Relaxed structures from a DFT study of C6H6 adsorbed on Si-terminated C54-TiSi2(111) precovered with 17.6 Si per nm²

They can include metastable forms and reference structures, such as a clean host or a free molecule. Learned potentials proposed many of the starting structures, and made any amorphous part.

A slab (C6H6Si96Ti32), relaxed in rev-vdW-DF2 with the first 40 atoms held:
140
Lattice="13.9682 0 0 -5.9337 13.0041 0 0 0 27.5" pbc="T T F"
Si 10.981 0.555 6
Si 1.509 2.181 6
Si 6.006 3.806 6
Si 10.502 5.432 6
Si 1.03 7.057 6
Si 5.526 8.683 6
Si -3.946 10.308 6
Si 0.551 11.934 6
Si 8.08 1.548 6.934
Si -1.392 3.174 6.934
Si 3.104 4.799 6.934
Si 7.601 6.425 6.934
Si -1.871 8.05 6.934
Si 2.625 9.676 6.934
Si 7.122 11.301 6.934
Si -2.35 12.927 6.934
Ti 13.449 0.798 7.256
Ti 3.977 2.423 7.256
Ti 8.473 4.049 7.256
Ti -0.999 5.674 7.256
Ti 3.498 7.3 7.256
Ti 7.994 8.925 7.256
Ti -1.478 10.551 7.256
Ti 3.019 12.176 7.256
Ti 6.051 0.165 8.19
Ti 10.548 1.791 8.19
Ti 1.076 3.416 8.19
Ti 5.572 5.042 8.19
Ti 10.068 6.667 8.19
Ti 0.597 8.293 8.19
Ti 5.093 9.918 8.19
Ti -4.379 11.544 8.19
Si 1.948 1.04 8.512
Si 6.445 2.666 8.512
Si 10.941 4.291 8.512
Si 1.469 5.917 8.512
Si 5.965 7.542 8.512
Si -3.506 9.168 8.512
Si 0.99 10.793 8.512
Si 5.486 12.419 8.512
Si 8.519 0.44 9.422
Si 13 2.067 9.433
Si 3.533 3.682 9.426
Si 8.026 5.309 9.432
Si -1.432 6.942 9.424
Si 3.05 8.569 9.432
Si 7.552 10.183 9.426
Si -1.927 11.811 9.431
Si 4.311 1.289 9.708
Si 8.807 2.93 9.69
Si -0.659 4.55 9.703
Si 3.833 6.176 9.703
Si 8.33 7.791 9.711
Si -1.143 9.432 9.691
Si 3.359 11.052 9.699
Si 7.849 12.678 9.704
Si 10.933 0.629 10.641
Si 1.431 2.238 10.638
Si 5.925 3.868 10.634
Si 10.438 5.496 10.644
Si 0.983 7.131 10.641
Si 5.45 8.739 10.64
Si -4.026 10.37 10.636
Si 0.486 11.996 10.643
Ti 6.793 1.49 10.97
Ti 11.304 3.131 11.023
Ti 1.836 4.727 10.999
Ti 6.324 6.355 11.019
Ti -3.155 7.994 10.979
Ti 1.354 9.633 11.022
Ti 5.854 11.227 10.996
Ti -3.628 12.859 11.019
Ti 3.876 2.491 11.949
Ti 8.399 4.123 11.948
Ti -1.042 5.782 11.944
Ti -1.552 10.626 11.95
Ti 2.976 12.283 11.936
Ti 13.366 0.9 11.956
Ti 3.419 7.401 11.955
Ti 7.893 8.993 11.954
Si 9.244 1.798 12.123
Si -0.703 8.303 12.13
Si 4.768 0.155 12.172
Si -0.187 3.436 12.156
Si 4.266 5.037 12.16
Si 8.787 6.657 12.174
Si 3.831 9.938 12.153
Si 8.283 11.541 12.164
Si 6.422 2.748 13.125
Si -3.53 9.259 13.13
Si 5.55 12.5 13.149
Si 1.905 1.1 13.191
Si 11.041 4.415 13.216
Si 1.547 6.004 13.155
Si 5.922 7.596 13.193
Si 1.098 10.921 13.211
Si 7.138 0.388 13.339
Si 11.572 2.009 13.422
Si 2.092 3.583 13.424
Si 6.646 5.222 13.403
Si -2.815 6.889 13.353
Si 1.629 8.518 13.42
Si 6.104 10.082 13.427
Si -3.304 11.732 13.406
Si 9.591 0.87 14.442
Si 4.538 3.847 14.393
Si -0.344 7.355 14.442
Si 8.554 10.342 14.396
Si 4.326 1.382 14.487
Si -0.098 2.294 14.454
Si -0.512 4.947 14.473
Si 9.128 5.32 14.459
Si 3.867 6.403 14.536
Si 8.344 7.872 14.492
Si 3.921 8.811 14.457
Si -1.474 9.513 14.526
Si 3.498 11.479 14.478
Si -0.809 11.836 14.46
Si 7.877 12.891 14.537
Si 8.448 3.006 14.559
Si 2.327 0.005 15.401
Si 6.659 1.467 15.404
Si 11.727 3.457 15.448
Si 1.868 4.932 15.388
Si 6.347 6.495 15.402
Si -3.284 7.988 15.405
Si 1.771 9.967 15.45
Si 5.879 11.436 15.386
H 10.593 1.071 17.599
H 3.341 11.99 17.94
C 9.563 1.127 17.961
H 9.567 3.284 18.079
C 8.989 2.371 18.237
C 2.891 12.961 18.157
C 7.513 0.03 18.63
C 7.677 2.444 18.711
H 1.001 12.12 18.777
C 6.94 1.274 18.909
H 7.226 3.416 18.922
H 5.913 1.332 19.275
